Relaxed structures from a DFT study of interstitial Cl in amorphous Ga-Zn oxide (Ga:Zn = 1:5)

They can include metastable forms and reference structures, such as a clean host or a free molecule. Learned potentials proposed many of the starting structures, and made any amorphous part.

A periodic cell (ClGa12O78Zn60, charge -1), relaxed in r2SCAN:
151
Lattice="12.428 0 0 0 12.428 0 0 0 12.428" pbc="T T T"
Zn 2.849 1.696 0.088
O 5.794 7.686 0.165
Zn 4.758 9.35 0.193
O 3.095 3.644 0.39
O 0.169 8.142 0.476
Zn 5.772 5.644 0.594
O 0.614 11.61 0.615
O 9.736 3.545 0.685
Zn 2.655 11.479 0.684
O 6.132 3.576 0.763
Zn 6.528 12.155 0.773
Zn 7.538 7.806 0.985
Zn 9.42 5.506 1.068
O 8.602 11.78 1.088
Zn 7.969 2.815 1.258
O 12.398 5.018 1.309
Zn 1.833 4.701 1.42
Zn 0.165 9.87 1.355
Ga 9.168 10.076 1.356
O 7.598 5.906 1.508
O 2.312 6.856 1.628
O 3.763 10.119 1.668
O 2.5 0.782 1.772
Zn 4.582 3.543 2.019
Zn 11.187 3.662 2.033
Zn 0.234 6.919 2.047
Zn 0.59 0.538 2.074
O 10.815 10.264 2.073
Cl 10.117 7.368 2.346
O 7.797 9.293 2.295
O 5.085 5.382 2.536
Zn 2.697 8.683 2.493
O 6.258 12.304 2.666
O 12.179 2.197 2.789
Zn 8.291 0.157 2.898
O 8.032 2.15 3.066
Zn 3.384 6.061 3.135
O 1.04 9.494 3.117
Zn 4.875 10.97 3.159
O 2.445 4.321 3.26
Zn 6.868 5.524 3.345
O 10.183 4.538 3.458
Zn 3.26 1.043 3.557
O 4.666 2.491 3.673
Ga 11.083 10.915 3.747
O 0.088 12.111 3.819
Zn 6.286 1.484 3.939
O 0.087 6.767 3.926
Zn 0.916 3.271 4.008
O 3.55 7.754 3.996
Ga 7.62 8.992 4.045
Zn 11.163 1.197 4.136
O 9.737 12.157 4.103
Zn 1.749 11 4.223
O 3.495 11.736 4.271
Zn 8.945 3.333 4.385
O 7.062 7.248 4.368
O 5.933 9.814 4.361
Ga 11.205 5.644 4.532
Zn 3.482 3.552 4.847
Zn 5.282 8.007 4.8
O 2.131 2.012 4.906
Zn 0.174 8.448 4.884
O 7.536 4.559 5.006
O 11.19 9.785 5.16
O 12.362 4.33 5.347
O 7.086 0.52 5.406
O 10.139 2.098 5.475
O 8.348 9.649 5.572
Zn 6.745 11.095 5.633
Zn 8.329 6.401 5.682
Zn 2.717 8.108 5.722
O 10.216 6.531 5.813
O 1.751 9.819 5.805
Zn 8.901 0.667 6.009
O 3.014 4.555 6.385
Zn 1.24 5.341 6.436
O 1.136 7.287 6.373
Ga 9.901 10.083 6.457
Zn 11.434 3.101 6.612
O 4.441 7.861 6.552
Zn 1.946 1.421 6.678
Zn 7.02 4.276 6.891
O 7.167 6.364 7.241
O 9.135 11.596 7.311
Ga 1.848 10.59 7.421
O 5.97 10.78 7.356
O 1.104 12.239 7.41
O 10.09 4.156 7.5
Zn 5.107 6.342 7.455
Zn 10.641 5.978 7.663
O 0.57 2.56 7.757
O 7.659 2.631 7.765
Zn 3.671 3.606 7.943
Zn 4.988 9.211 7.864
O 10.848 9.428 7.903
O 3.556 1.468 7.966
O 5.359 4.535 8.004
Zn 4.59 12.153 7.974
Zn 0.693 7.541 8.217
O 0.139 5.718 8.269
O 3.479 10.522 8.319
Zn 12.262 0.889 8.462
O 10.39 1.483 8.53
Ga 9.302 2.953 8.575
Zn 7.404 11.068 8.648
O 1.17 9.353 8.816
Zn 6.461 1.779 8.912
O 9.39 6.762 8.924
Ga 7.402 7.219 8.902
O 5.461 7.688 9.006
Zn 9.888 12.177 9.095
Zn 0.568 4.001 9.196
Zn 9.727 8.597 9.341
O 7.83 9.061 9.3
Ga 11.939 10.056 9.316
O 5.939 0.034 9.38
Zn 2.558 1.644 9.594
O 2.579 3.717 9.603
O 11.83 11.819 9.72
Zn 5.961 4.702 9.93
Zn 2.801 9.855 10.107
O 5.609 2.861 10.22
O 9.064 3.522 10.318
O 7.25 6.026 10.343
O 8.567 11.532 10.286
Zn 9.134 5.509 10.447
O 11.194 8.958 10.514
O 11.913 3.727 10.766
Zn 4.952 7.342 10.818
Zn 4.917 11.968 10.95
O 1.568 1.347 11.098
Zn 7.708 9.909 11.118
Ga 2.984 4.629 11.18
O 4.62 5.455 11.253
O 1.578 5.808 11.326
O 3.365 8.457 11.296
O 3.163 11.3 11.258
Ga 10.43 2.909 11.436
Zn 0.013 0.24 11.483
O 10.708 1.134 11.743
Zn 9.001 0.271 11.818
Zn 12.164 5.342 11.781
O 10.339 6.128 11.847
Ga 5.916 2.286 11.895
O 6.108 10.667 11.954
Zn 10.777 8.018 12.113
Zn 1.952 7.509 12.195
O 4.71 0.979 12.314
O 7.48 1.395 12.33
O 8.922 8.922 12.336

A periodic cell (ClGa12O78Zn60, charge -1), relaxed in HSE06:
151
Lattice="12.428 0 0 0 12.428 0 0 0 12.428" pbc="T T T"
Zn 2.846 1.701 0.085
O 5.793 7.694 0.163
Zn 4.752 9.359 0.184
O 3.091 3.649 0.383
O 0.17 8.151 0.476
Zn 5.778 5.652 0.596
O 0.609 11.605 0.615
O 9.74 3.546 0.679
Zn 2.651 11.477 0.689
O 6.139 3.577 0.768
Zn 6.542 12.154 0.778
Zn 7.536 7.813 0.985
Zn 9.423 5.509 1.06
O 8.614 11.774 1.094
Zn 7.975 2.812 1.257
O 12.401 5.012 1.309
Zn 1.84 4.712 1.42
Zn 0.153 9.871 1.369
Ga 9.169 10.071 1.366
O 7.603 5.913 1.507
O 2.306 6.855 1.629
O 3.759 10.109 1.671
O 2.494 0.784 1.766
Zn 4.594 3.545 2.026
Zn 11.186 3.66 2.031
Zn 0.227 6.914 2.041
Zn 0.59 0.535 2.075
O 10.808 10.255 2.092
Cl 10.12 7.37 2.329
O 7.81 9.286 2.307
O 5.087 5.382 2.533
Zn 2.695 8.68 2.505
O 6.262 12.298 2.667
O 12.176 2.197 2.789
Zn 8.295 0.159 2.898
O 8.035 2.149 3.065
Zn 3.39 6.066 3.124
O 1.041 9.491 3.125
Zn 4.872 10.969 3.161
O 2.446 4.327 3.259
Zn 6.869 5.54 3.343
O 10.181 4.542 3.452
Zn 3.254 1.044 3.552
O 4.668 2.483 3.672
Ga 11.084 10.915 3.755
O 0.085 12.107 3.816
Zn 6.29 1.475 3.935
O 0.062 6.773 3.919
Zn 0.917 3.273 4.003
O 3.554 7.75 3.999
Ga 7.617 8.99 4.05
Zn 11.16 1.192 4.128
O 9.742 12.154 4.103
Zn 1.743 10.997 4.238
O 3.489 11.738 4.261
Zn 8.944 3.338 4.382
O 7.056 7.255 4.374
O 5.941 9.819 4.362
Ga 11.196 5.644 4.527
Zn 3.471 3.541 4.837
Zn 5.278 8.025 4.805
O 2.123 2.009 4.902
Zn 0.171 8.449 4.877
O 7.532 4.561 5.008
O 11.193 9.793 5.168
O 12.357 4.333 5.337
O 7.094 0.515 5.402
O 10.144 2.098 5.468
O 8.357 9.646 5.566
Zn 6.754 11.09 5.645
Zn 8.316 6.397 5.685
Zn 2.725 8.112 5.724
O 10.206 6.517 5.81
O 1.761 9.82 5.818
Zn 8.91 0.66 6.001
O 3.007 4.545 6.377
Zn 1.238 5.342 6.425
O 1.142 7.288 6.361
Ga 9.9 10.08 6.457
Zn 11.434 3.107 6.606
O 4.445 7.864 6.556
Zn 1.945 1.427 6.681
Zn 7.017 4.274 6.897
O 7.172 6.364 7.256
O 9.135 11.587 7.306
Ga 1.844 10.592 7.428
O 5.968 10.777 7.36
O 1.103 12.235 7.4
O 10.1 4.146 7.515
Zn 5.127 6.357 7.47
Zn 10.635 5.97 7.658
O 0.568 2.555 7.761
O 7.657 2.638 7.78
Zn 3.667 3.618 7.938
Zn 4.982 9.212 7.866
O 10.844 9.432 7.904
O 3.555 1.473 7.958
O 5.355 4.54 8.004
Zn 4.585 12.148 7.977
Zn 0.708 7.543 8.2
O 0.142 5.725 8.26
O 3.471 10.521 8.323
Zn 12.248 0.878 8.439
O 10.379 1.469 8.512
Ga 9.305 2.942 8.573
Zn 7.401 11.067 8.649
O 1.162 9.358 8.816
Zn 6.454 1.787 8.926
O 9.389 6.759 8.922
Ga 7.405 7.219 8.915
O 5.467 7.693 9.015
Zn 9.891 12.164 9.089
Zn 0.561 4.009 9.192
Zn 9.727 8.589 9.329
O 7.831 9.059 9.308
Ga 11.933 10.049 9.316
O 5.928 0.037 9.373
Zn 2.551 1.674 9.584
O 2.58 3.729 9.603
O 11.828 11.809 9.71
Zn 5.951 4.708 9.928
Zn 2.797 9.861 10.113
O 5.626 2.868 10.238
O 9.08 3.514 10.311
O 7.253 6.022 10.341
O 8.562 11.543 10.283
Zn 9.136 5.502 10.438
O 11.182 8.965 10.513
O 11.916 3.721 10.768
Zn 4.94 7.341 10.823
Zn 4.93 11.975 10.964
O 1.578 1.33 11.089
Zn 7.72 9.918 11.122
Ga 2.983 4.632 11.181
O 4.615 5.456 11.252
O 1.578 5.803 11.329
O 3.356 8.454 11.292
O 3.182 11.287 11.272
Ga 10.434 2.907 11.434
Zn 0.015 0.234 11.476
O 10.709 1.136 11.735
Zn 9.005 0.269 11.825
Zn 12.163 5.329 11.787
O 10.34 6.125 11.839
Ga 5.92 2.289 11.908
O 6.115 10.67 11.961
Zn 10.777 8.015 12.109
Zn 1.944 7.503 12.194
O 4.71 0.991 12.312
O 7.479 1.39 12.338
O 8.924 8.931 12.345

A periodic cell (Ga12O78Zn60), relaxed in r2SCAN:
150
Lattice="12.428 0 0 0 12.428 0 0 0 12.428" pbc="T T T"
Zn 2.898 1.658 0.048
O 5.82 7.668 0.181
Zn 4.782 9.349 0.17
O 3.175 3.603 0.357
O 0.171 8.127 0.397
O 9.779 3.469 0.621
Zn 5.839 5.644 0.569
O 0.622 11.591 0.58
O 6.217 3.599 0.707
Zn 2.677 11.461 0.694
Zn 6.533 12.162 0.751
Zn 7.566 7.795 0.975
O 8.647 11.727 1.095
Zn 8.018 2.768 1.212
Zn 9.462 5.387 1.24
O 0.013 4.931 1.31
Zn 0.219 9.842 1.316
Zn 1.891 4.637 1.362
Ga 9.236 10.043 1.376
O 7.701 5.955 1.602
O 2.307 6.885 1.629
O 2.52 0.773 1.742
O 3.819 10.123 1.667
Zn 0.301 6.845 1.908
Zn 0.616 0.523 2.033
Zn 4.668 3.518 1.969
Zn 11.201 3.57 1.975
O 10.878 10.062 2.115
O 8.111 9.044 2.412
O 5.123 5.368 2.482
Zn 2.769 8.694 2.479
O 6.293 12.296 2.647
O 12.211 2.181 2.762
Zn 8.295 0.141 2.904
O 8.038 2.14 3.026
Zn 3.445 6.076 3.086
O 1.105 9.496 3.096
O 2.442 4.38 3.234
O 10.032 4.661 3.21
Zn 4.912 10.983 3.167
Zn 6.858 5.536 3.374
Zn 3.27 1.063 3.525
O 11.763 7.062 3.474
O 4.695 2.502 3.647
Ga 11.116 10.903 3.713
O 0.123 12.095 3.774
Zn 6.306 1.471 3.939
Zn 0.92 3.317 3.949
O 3.566 7.749 3.995
O 9.784 12.148 4.05
Zn 11.221 1.175 4.116
Ga 7.672 8.938 4.128
Zn 1.786 11.013 4.246
Zn 8.918 3.341 4.317
O 6.014 9.83 4.346
O 3.532 11.766 4.25
Ga 11.034 5.701 4.413
O 7.003 7.232 4.437
Zn 0.119 8.444 4.571
O 2.125 2.052 4.844
Zn 3.484 3.584 4.792
Zn 5.258 8.072 4.839
O 7.533 4.546 5.009
O 11.263 9.809 5.145
O 12.274 4.454 5.152
O 7.202 0.489 5.35
O 10.16 2.14 5.377
Zn 8.27 6.396 5.728
Zn 2.679 8.148 5.709
O 8.396 9.582 5.662
Zn 6.827 11.082 5.662
O 10.148 6.531 5.796
O 1.854 9.894 5.845
Zn 9.027 0.601 5.958
O 0.973 7.311 5.979
O 2.947 4.582 6.322
Zn 1.182 5.378 6.365
Zn 11.416 3.196 6.503
Ga 10.006 9.998 6.458
Zn 1.963 1.504 6.633
O 4.389 7.902 6.583
Zn 6.988 4.273 6.889
O 7.181 6.356 7.312
O 9.374 11.556 7.269
O 10.034 4.163 7.423
Ga 1.896 10.69 7.439
O 6.016 10.808 7.372
O 1.142 12.336 7.391
Zn 5.122 6.403 7.481
O 0.533 2.664 7.645
Zn 10.574 5.967 7.657
Zn 0.28 7.808 7.719
O 7.625 2.647 7.764
O 11.044 9.193 7.846
O 3.574 1.527 7.926
Zn 3.632 3.675 7.89
Zn 4.98 9.255 7.878
O 5.327 4.577 7.99
Zn 4.609 12.208 7.968
O 0.124 5.842 8.085
Zn 12.235 0.969 8.363
O 3.52 10.593 8.353
O 10.367 1.515 8.521
Ga 9.276 2.98 8.542
Zn 7.363 11.063 8.738
O 1.195 9.403 8.754
Zn 6.438 1.796 8.91
O 9.435 6.745 9.028
Ga 7.425 7.223 8.96
O 5.499 7.737 9.022
Zn 0.549 4.13 9.085
Zn 9.913 12.191 9.091
Zn 9.767 8.603 9.327
O 7.88 9.06 9.316
Ga 12.001 10.086 9.313
O 5.935 0.051 9.401
Zn 2.559 1.69 9.544
O 2.538 3.764 9.549
O 11.866 11.859 9.634
Zn 5.961 4.709 9.911
Zn 2.797 9.846 10.093
O 5.576 2.873 10.215
O 9.048 3.539 10.294
O 8.581 11.532 10.269
O 7.248 6.027 10.397
O 11.862 3.803 10.64
Zn 9.132 5.51 10.57
O 11.094 9.193 10.565
Zn 4.965 7.341 10.817
Zn 4.922 11.946 10.955
O 1.604 1.357 11.065
Ga 3.009 4.602 11.148
Zn 7.774 9.896 11.145
O 4.623 5.462 11.231
Ga 10.444 2.88 11.344
O 3.389 8.46 11.291
O 3.181 11.271 11.276
Zn 0.062 0.221 11.421
O 1.59 5.74 11.423
O 10.748 1.114 11.676
Zn 9.048 0.242 11.826
Zn 12.156 5.29 11.804
Ga 5.955 2.28 11.867
O 6.152 10.645 11.949
O 10.328 6.133 12.041
Zn 10.806 8.02 12.023
Zn 1.99 7.487 12.155
O 4.771 0.963 12.329
O 7.51 1.357 12.301
O 8.962 8.875 12.37
